Relaxed structures: amorphous Ge17S50Te33

A learned potential made each cell by melting and quenching, and DFT then relaxed it at 0 K.

A cell of the glass, with its volume free (Ge17S50Te33), relaxed in r2SCAN+rVV10:
100
Lattice="14.5298 0 0 0 14.5298 0 0 0 14.5298" pbc="T T T"
Te 13.376 3.081 0.363
Te 3.26 5.774 0.638
S 4.072 10.567 0.562
Te 9.82 7.064 0.807
Te 1.037 10.632 1.387
S 13.195 9.971 1.496
S 3.816 1.946 1.657
Te 11.047 2.608 1.798
Te 5.699 7.407 1.82
S 7.844 13.816 1.773
Ge 3.057 14.37 1.85
Te 7.59 1.663 2.148
S 11.669 13.253 2.132
Te 7.235 5.059 2.43
Te 1.368 6.679 2.383
S 0.941 14.325 2.61
S 4.417 13.002 2.832
S 9.22 10.86 2.925
Ge 12.41 11.341 3.044
Ge 9.591 13.101 2.973
Te 11.14 6.639 3.335
S 0.613 3.118 3.393
Ge 4.327 2.337 3.776
Te 11.368 3.97 4.121
Ge 1.825 4.825 4.153
Te 4.64 8.102 4.186
S 10.749 10.362 4.204
S 6.474 1.804 4.283
S 4.054 4.504 4.264
Ge 1.148 1.177 4.354
Te 6.329 10.344 4.42
S 13.948 11.968 4.535
S 9.162 7.477 4.629
Te 2.767 11.931 4.662
S 14.266 8.388 4.769
S 9.621 14.044 4.98
Te 7.723 5.644 5.107
S 3.176 1.168 5.283
Te 7.384 13.311 5.621
S 4.784 11.429 5.919
Ge 14.324 10.3 5.998
Te 14.126 0.264 6.209
S 1.279 5.27 6.278
Ge 14.275 6.874 6.417
S 12.133 6.3 6.719
S 1.739 10.774 6.835
S 8.084 11.733 7.302
S 12.581 10.314 7.427
S 5.717 3.37 7.565
S 6.227 7.903 7.738
S 0.467 1.88 7.754
S 4.218 4.59 8.236
S 0.597 7.733 8.29
Te 2.334 14.092 8.406
Te 8.489 8.138 8.564
Te 12.77 2.721 8.74
Te 7.812 3.859 8.753
S 4.983 9.176 8.762
Ge 12.193 5.844 8.948
Ge 13.459 9.012 9.003
S 6.302 14.502 9.001
Ge 7.97 13.025 9.132
S 14.062 4.691 9.384
Te 4.574 12.821 9.444
S 9.758 14.298 9.488
S 3.242 3.486 9.622
S 13.55 13.604 9.616
S 10.732 4.392 9.656
S 11.877 7.803 10.011
Te 3.53 7.879 10.22
S 0.109 10.106 10.536
S 7.545 11.351 10.567
Te 8.111 6.829 10.961
Ge 13.391 11.855 11
Te 2.668 0.239 11.051
Te 7.348 2.465 11.155
S 11.223 11.409 11.249
Ge 10.5 13.537 11.454
Ge 13.752 0.09 11.619
S 0.713 1.699 11.632
Te 4.324 3.976 11.803
S 1.078 6.78 11.877
S 3.166 11.211 11.906
S 11.698 0.73 12.249
S 4.674 7.906 12.357
Te 9.061 8.758 12.741
Ge 7.467 12.108 12.665
Te 12.162 4.444 12.846
S 14.24 12.784 12.827
Te 1.742 4.723 12.858
Te 8.241 4.133 13.201
S 9.083 13.561 13.159
Ge 3.319 9.421 13.258
S 5.816 13.483 13.291
Ge 3.963 12.314 13.672
S 7.387 10.2 13.836
Te 12.187 6.987 13.907
Te 0.949 8.575 13.863
S 6.256 5.025 14.167
S 2.54 13.923 14.24

A cell of the glass, with its volume free (Ge17S50Te33), relaxed in r2SCAN+rVV10:
100
Lattice="14.4429 0 0 0 14.4429 0 0 0 14.4429" pbc="T T T"
S 10.591 13.758 0.016
Te 4.223 7.975 0.127
Te 2.515 3.946 0.271
Ge 2.445 14.292 0.775
Te 7.763 10.675 0.907
S 2.453 12.071 0.984
Ge 4.174 2.139 1.145
Te 13.222 5.937 1.112
Te 8.2 5.964 1.425
S 6.285 2.619 1.591
Te 10.378 12.155 1.954
Te 3.139 5.837 2.141
Te 4.457 9.548 2.485
S 3.075 0.88 2.656
S 0.494 9.676 2.72
Te 6.308 13.191 2.685
Ge 1.198 11.816 2.81
S 10.157 5.754 2.871
Te 11.139 7.942 2.896
S 13.825 13.111 2.979
Te 0.573 4.996 3.313
S 6.557 5.966 3.287
Te 8.849 13.942 3.351
Ge 6.394 3.761 3.551
S 8.419 2.895 3.975
S 9.258 8.926 4.161
S 3.527 8.279 4.367
Ge 1.322 8.73 4.544
S 2.262 12.565 4.629
S 11.437 0.919 4.727
S 12.802 4.338 4.674
S 0.691 1.544 4.863
Ge 0.381 13.77 4.871
S 4.905 2.999 5.039
S 0.293 6.772 4.99
S 11.918 10.864 5.037
Te 5.914 11.743 5.007
Ge 13.091 2.304 5.401
Te 3.164 4.684 5.504
Te 9.233 3.994 5.975
Ge 10.442 9.446 5.954
S 0.877 9.7 6.529
Te 6.24 7.243 6.565
Ge 13.492 11.02 6.604
Te 6.517 13.894 6.59
S 11.603 7.688 6.746
S 13.828 13.244 6.773
Ge 10.842 0.963 6.893
S 4.344 0.376 7.176
S 8.906 2.033 7.345
S 9.007 10.438 7.369
S 12.67 2.097 7.607
S 4.72 10.392 7.625
Te 2.04 3.336 7.652
S 8.292 6.823 7.734
S 10.601 13.364 7.671
S 4.739 6.881 8.428
Ge 12.162 8.556 8.72
S 12.736 10.713 8.679
S 1.817 12.339 8.661
Te 13.298 5.132 8.778
Ge 8.66 8.76 8.799
Te 5.902 3.927 9.199
Te 10.611 4.914 9.222
Ge 5.115 8.903 9.275
Ge 3.735 11.463 9.319
Ge 4.504 0.448 9.397
S 2.114 4.919 9.383
Te 9.305 13.884 9.729
S 13.712 7.346 9.75
S 2.523 1.148 10.226
S 6.168 1.73 10.181
S 10.432 8.501 10.153
S 7.082 9.288 10.281
S 5.062 12.94 10.347
Te 10.201 2.328 10.418
Ge 1.505 13.621 10.457
S 3.581 9.703 10.689
S 13.821 14.02 11.016
Te 4.059 4.466 11.322
S 3.631 6.707 11.639
S 8.58 6.073 11.738
Te 9.924 11.714 11.791
S 2.098 12.521 12.32
S 11.558 2.316 12.417
Te 7.693 13.139 12.417
Te 13.255 10.045 12.465
S 6.841 6.326 12.722
Ge 0.124 13.33 13.032
S 6.028 4.508 13.084
Te 10.42 5.906 13.429
Te 0.402 6.42 13.402
Te 1.265 8.992 13.438
Te 5.486 10.388 13.743
Te 9.775 9.594 13.774
S 4.145 0.577 13.94
Te 10.066 3.277 14.051
S 13.287 11.838 14.082
S 8.817 0.141 14.204
S 0.475 0.601 14.429

A cell of the glass, with its volume free (Ge17S50Te33), relaxed in r2SCAN+rVV10:
100
Lattice="14.5022 0 0 0 14.5022 0 0 0 14.5022" pbc="T T T"
S 11.108 0.343 0.245
Te 1.503 6.824 0.177
S 2.755 4.862 0.429
S 13.963 12.672 0.533
Te 1.967 1.108 1.175
Ge 12.051 6.607 1.189
Te 5.003 7.64 1.338
Te 2.981 11.025 1.36
S 6.795 6.042 1.549
S 10.06 5.766 1.719
S 12.477 8.734 1.766
S 8.621 13.165 1.829
S 13.581 5.109 1.869
S 14.219 1.483 2.015
Te 7.047 11.197 1.951
Te 7.613 0.793 2.082
S 1.56 7.808 2.281
Ge 13.875 13.812 2.448
Te 4.694 12.727 2.586
Te 4.915 3.18 3.096
Te 3.072 5.307 3.114
S 11.275 2.661 3.233
S 5.551 8.885 3.228
Te 9.308 10.103 3.545
Te 3.079 1.234 3.703
Ge 10.327 4.655 3.662
S 12.049 13.291 3.677
Te 14.241 6.131 3.954
Te 7.157 6.515 4.015
S 0.856 13.174 4.02
S 8.217 4.297 4.293
S 13.633 9.671 5.078
Ge 11.309 1.757 5.285
Ge 13.55 13.606 5.327
S 9.689 0.213 5.446
Te 11.776 5.923 5.406
S 2.878 5.803 5.586
Te 5.766 0.66 5.738
Te 11.378 9.459 5.846
Te 8.349 11.249 5.837
S 13.395 1.271 5.896
S 5.566 12.814 6.423
Te 4.997 5.168 6.574
Te 14.467 8.166 6.837
S 10.532 3.128 6.867
Te 6.265 9.856 6.955
S 2.217 8.863 7.222
S 13.529 12.426 7.221
Ge 9.166 1.382 7.282
Te 11.184 11.859 7.322
S 2.068 12.563 7.264
S 6.964 1.709 7.52
S 2.207 2.387 7.503
Te 7.234 7.145 7.574
S 7.778 4.591 7.883
Ge 4.122 12.855 8.135
Ge 2.085 10.694 8.519
S 0.329 5.224 8.588
S 4.044 5.516 8.796
Ge 2.299 4.129 8.893
S 9.242 7.723 9.103
S 9.951 0.524 9.224
S 7.317 12.463 9.173
S 4.46 0.17 9.408
Ge 2.505 1.237 9.419
S 4.102 10.997 9.425
S 13.096 2.122 9.597
S 11.359 5.199 9.656
S 7.755 4.395 9.909
S 0.444 10.856 10.041
S 1.106 14.15 10.068
Te 7.864 14.435 10.335
Ge 9.333 5.928 10.393
S 13.051 7.844 10.507
Ge 14.494 6.134 10.596
S 2.506 2.971 10.821
Te 8.237 10.655 10.89
Ge 12.256 3.66 11.001
Ge 13.921 0.676 11.057
S 1.82 7.339 11.166
Ge 0.3 9.002 11.265
S 12.633 13.451 11.677
S 14.008 4.568 12.115
S 10.494 2.895 12.161
Te 6.454 6.644 12.155
S 8.801 6.215 12.579
Te 8.703 12.755 12.611
Te 5.359 12.568 12.817
S 14.293 1.484 13.124
S 11.455 10.677 13.194
Te 2.711 12.008 13.236
Te 4.825 0.778 13.376
Te 6.054 9.062 13.437
S 0.188 9.665 13.415
S 12.008 6.939 13.485
Te 9.155 9.863 13.655
Ge 13.011 14.243 13.738
Te 7.302 1.739 14.001
Ge 12.602 9.028 14.035
Te 10.958 2.73 14.499

A cell of the glass, with its volume free (Ge17S50Te33), relaxed in r2SCAN+rVV10:
100
Lattice="14.4873 0 0 0 14.4873 0 0 0 14.4873" pbc="T T T"
S 11.347 9.27 0.09
Te 3.753 3.739 0.215
Te 1.847 5.836 0.522
S 5.907 10.763 0.47
Te 12.742 3.005 0.602
Te 8.304 3.475 0.713
Te 8.017 7.679 0.699
S 2.239 12.054 0.692
Te 7.357 13.077 1.465
Te 5.503 8.074 1.73
Te 0.169 4.472 2.118
S 9.018 0.369 2.218
Te 10.331 5.514 2.441
S 8.848 11.361 2.369
S 1.611 9.118 2.686
Ge 2.259 11.255 2.749
Te 4.708 1.208 2.948
Te 5.352 5.555 2.916
Te 12.623 7.031 2.963
Te 11.435 3.065 3.068
S 12.538 10.758 3.167
S 4.334 11.557 3.542
S 12.196 14.329 3.686
S 0.947 12.649 3.911
Ge 9.959 13.998 4.003
Te 11.088 9.106 4.099
S 1.127 1.777 4.228
Te 3.165 3.07 4.225
S 9.113 11.936 4.315
Te 8.318 3.501 4.874
Ge 1.66 8.564 4.854
Ge 13.874 11.346 4.857
Te 7.133 5.946 4.997
Te 6.025 0.032 5.098
S 1.264 6.378 5.058
Ge 4.229 10.796 5.622
S 3.708 8.638 5.718
Ge 12.165 14.355 5.927
S 9.954 0.281 6.135
Te 13.548 6.241 6.069
S 0.244 9.721 6.126
Te 1.007 0.669 6.358
S 6.298 10.942 6.439
Te 6.605 2.207 6.608
S 12.825 12.313 6.608
S 13.321 1.463 6.975
S 10.483 5.635 7.053
S 3.191 12.029 7.206
S 1.759 4.28 7.857
S 4.926 6.241 8.014
S 7.882 7.816 7.956
Ge 5.181 11.773 8.2
S 9.015 11.939 8.201
S 11.178 4.12 8.253
S 11.115 9.256 8.346
S 13.989 7.023 8.354
Ge 9.999 7.345 8.495
S 5.897 13.803 8.847
Ge 3.517 4.903 9.092
S 7.656 4.308 9.301
Ge 6.765 6.406 9.311
Ge 0.61 5.415 9.41
S 4.689 3.048 9.468
S 1.82 9.323 9.515
S 9.216 0.698 9.634
Ge 7.948 13.329 9.582
S 5.298 10.187 9.772
S 1.565 1.206 9.907
Ge 9.759 4.484 9.98
Te 9.582 10.328 9.954
S 10.25 6.58 10.569
Te 14.252 9.838 10.626
Te 13.574 12.988 10.649
S 2.385 5.898 10.748
Ge 3.299 10.455 10.748
S 12.694 0.808 10.799
S 13.514 4.513 10.752
S 2.696 12.591 10.925
Te 3.516 1.882 11.158
S 6.48 7.339 11.262
S 7.855 12.27 11.534
Ge 0.141 1.539 11.584
Ge 9.037 1.423 11.74
S 10.316 3.29 11.769
S 6.849 1.819 11.978
Te 10.327 12.562 12.14
S 0.087 3.673 12.293
Te 4.522 13.228 12.379
Te 4.896 5.475 12.804
S 3.32 9.486 12.774
S 13.007 12.322 12.92
Te 7.628 5.484 13.247
Te 0.084 8.683 13.151
S 12.287 7.921 13.295
S 9.809 0.193 13.417
S 0.9 0.487 13.438
Te 9.282 10.052 13.641
Ge 4.027 11.272 14.004
Te 13.224 0.07 14.341
Te 6.295 1.7 14.372

A cell of the glass, with its volume free (Ge17S50Te33), relaxed in r2SCAN+rVV10:
100
Lattice="14.5197 0 0 0 14.5197 0 0 0 14.5197" pbc="T T T"
S 12.911 8.202 0.088
Ge 2.907 11.283 0.073
Ge 2.535 0.113 0.204
S 6.478 2.218 0.164
Ge 8.967 7.114 0.216
S 7.071 13.252 0.237
Te 4.864 9.593 0.297
S 6.79 6.752 0.438
S 0.362 14.224 0.411
S 14.403 4.864 0.73
S 10.234 5.361 0.898
Ge 14.462 9.609 0.874
Ge 4.409 2.259 1.057
Ge 13.814 6.833 1.621
S 9.737 8.587 1.715
S 13.325 11.269 1.821
Te 13.354 3.119 2.026
S 3.748 0.364 2.072
Ge 0.428 12.795 2.137
S 1.021 8.156 2.195
S 2.421 11.728 2.206
S 4.427 3.975 2.495
S 8.039 3.539 2.617
S 9.47 12.189 2.554
Ge 10.49 6.696 2.678
S 12.271 14.48 2.688
S 7.115 9.502 3.111
S 12.549 6.652 3.473
S 5.237 10.164 3.709
Ge 6.141 3.322 3.806
Te 5.542 12.554 3.809
Ge 10.659 13.567 3.867
Te 0.729 2.823 4.057
S 9.402 4.001 4.06
Ge 8.523 10.982 4.176
Te 0.005 14.081 4.34
S 9.203 6.026 4.392
S 9.282 0.703 4.543
Te 0.875 5.585 4.642
S 5.864 1.317 4.801
S 1.291 10.353 5.056
S 10.118 9.982 5.336
S 2.294 13.758 5.305
S 3.177 5.682 5.372
S 7.216 12.23 5.496
S 6.169 4.516 5.703
Te 13.665 9.595 5.74
Te 11.318 12.345 6.102
Te 3.419 7.842 6.437
Ge 5.272 2.606 6.538
Ge 1.975 11.953 6.519
Ge 10.025 0.904 6.629
S 3.072 2.395 6.552
S 12.145 0.283 6.655
Te 7.225 8.134 6.75
Te 14.039 7.253 7.165
S 4.052 11.36 7.215
S 9.514 2.977 7.368
Te 14.163 3.55 7.945
Te 8.546 10.281 8.002
S 0.286 12.075 8.004
S 8.82 14.321 8.191
S 5.927 2.136 8.612
Te 2.281 3.674 8.553
Ge 8.175 1.858 8.757
Te 9.945 7.615 9.015
Te 6.568 6.895 9.081
Te 3.725 7.398 9.092
Ge 4.096 12.324 9.238
Te 13.459 1.284 9.281
S 2.953 14.266 9.309
Te 0.457 8.26 9.595
S 12.032 10.892 9.594
S 10.537 5.309 9.807
Ge 1.363 12.785 9.832
S 6.146 12.667 10
Te 6.901 10.373 10.257
S 2.702 11.113 10.525
S 8.295 2.472 10.89
Te 10.924 9.236 11.082
Te 13.606 6.603 11.257
S 14.325 13.263 11.37
Te 10.708 2.215 11.537
Te 1.045 4.579 11.528
Te 13.599 10.961 11.46
Te 14.085 2.269 11.931
Te 9.548 12.598 12.143
Te 10.45 5.114 12.204
S 9.223 7.471 12.564
S 4.424 8.725 12.601
Te 6.464 5.77 12.704
Te 2.754 7.037 12.881
Te 6.325 0.428 13.143
S 4.298 5.022 13.105
S 3.369 13.08 13.349
S 7.632 11.763 13.542
S 1.166 10.21 13.617
S 2.828 2.209 13.978
Te 11.181 13.559 14.062
Te 10.302 1.661 14.237

A cell of the glass, with its volume free (Ge17S50Te33), relaxed in r2SCAN+rVV10:
100
Lattice="14.4606 0 0 0 14.4606 0 0 0 14.4606" pbc="T T T"
Te 4.596 13.56 0.048
S 1.291 1.151 0.118
Te 3.778 9.817 0.091
S 14.27 4.472 0.176
Te 6.418 9.014 0.219
Te 12.899 12.439 0.485
Te 10.406 1.467 0.573
Ge 10.697 6.001 0.874
Te 8.288 11.139 1.186
S 12.625 1.395 1.619
Ge 5.652 4.417 1.576
S 7.678 3.487 1.657
S 8.893 7.046 1.653
Te 0.221 10.687 1.719
S 3.989 2.931 1.759
S 6.094 14.257 1.844
Ge 13.677 4.873 2.292
S 11.455 4.728 2.533
S 9.427 0.562 2.74
S 5.284 6.178 2.887
Te 11.798 9.428 2.938
Te 10.607 11.944 2.89
Ge 4.908 1.318 3.001
Te 1.363 12.872 2.954
S 14.24 6.919 3.067
Te 4.195 11.587 3.122
S 3.073 9.457 3.389
Te 6.838 10.094 3.373
S 0.322 3.529 3.662
Te 9.708 7.89 3.79
Ge 7.841 3.16 3.859
S 3.093 0.558 4.07
S 9.741 1.978 4.153
S 6.115 2.073 4.736
S 13.28 6.613 4.874
Ge 5.996 5.793 4.96
S 8.086 5.02 5.084
Ge 14.024 4.539 5.531
Ge 2.263 9.497 5.49
S 0.123 10.154 5.504
Te 7.493 11.875 5.486
Te 0.31 12.531 5.689
S 5.783 7.86 5.791
Te 12.838 1.117 5.864
S 1.977 7.368 6.021
Te 10.06 11.077 5.962
S 12.153 3.416 6.183
S 4.493 4.804 6.326
Te 3.871 0.027 6.352
S 3.704 10.716 6.665
Ge 4.002 6.929 6.812
Te 1.931 2.147 6.958
S 0.947 4.627 7.195
S 14.36 0.956 7.724
S 6.988 2.843 7.854
S 8.464 14.047 8.048
S 11.284 6.13 8.222
Te 9.684 9.679 8.448
Te 13.255 12.197 8.541
S 7.466 6.41 8.704
Ge 3.928 9.717 8.66
S 3.995 7.465 8.968
S 5.937 10.579 9.009
Ge 7.032 0.98 9.055
S 5.114 14.32 9.23
Te 3.596 3.281 9.327
Te 12.319 9.712 9.326
Ge 7.125 4.33 9.534
Te 12.433 4.488 9.543
S 11.407 0.893 9.581
Ge 9.497 6.112 9.584
S 2.101 9.971 9.94
Ge 9.536 14.27 10.018
Te 1.466 12.286 10.136
S 9.177 4.074 10.428
S 2.527 1.82 10.885
S 5.417 4.158 10.913
S 8.02 1.106 11.056
S 9.731 12.308 11.108
Te 13.027 0.04 11.248
Ge 4.14 0.275 11.228
S 9.932 7.606 11.237
Te 6.606 9.77 11.232
S 13.271 5.945 11.284
S 3.499 12.699 11.787
Te 7.506 12.16 12.15
Te 12.368 10.793 12.277
Ge 11.407 6.405 12.418
S 12.712 2.213 12.472
S 0.103 9.949 12.483
Te 3.045 7.883 12.671
S 5.235 0.994 13.046
S 10.272 4.793 13.501
Te 0.637 13.561 13.467
Te 0.344 7.75 13.682
Te 3.228 5.27 13.771
S 10.194 14.038 13.82
S 5.625 5.133 13.929
S 11.927 7.634 14.268
Ge 13.828 2.256 14.39
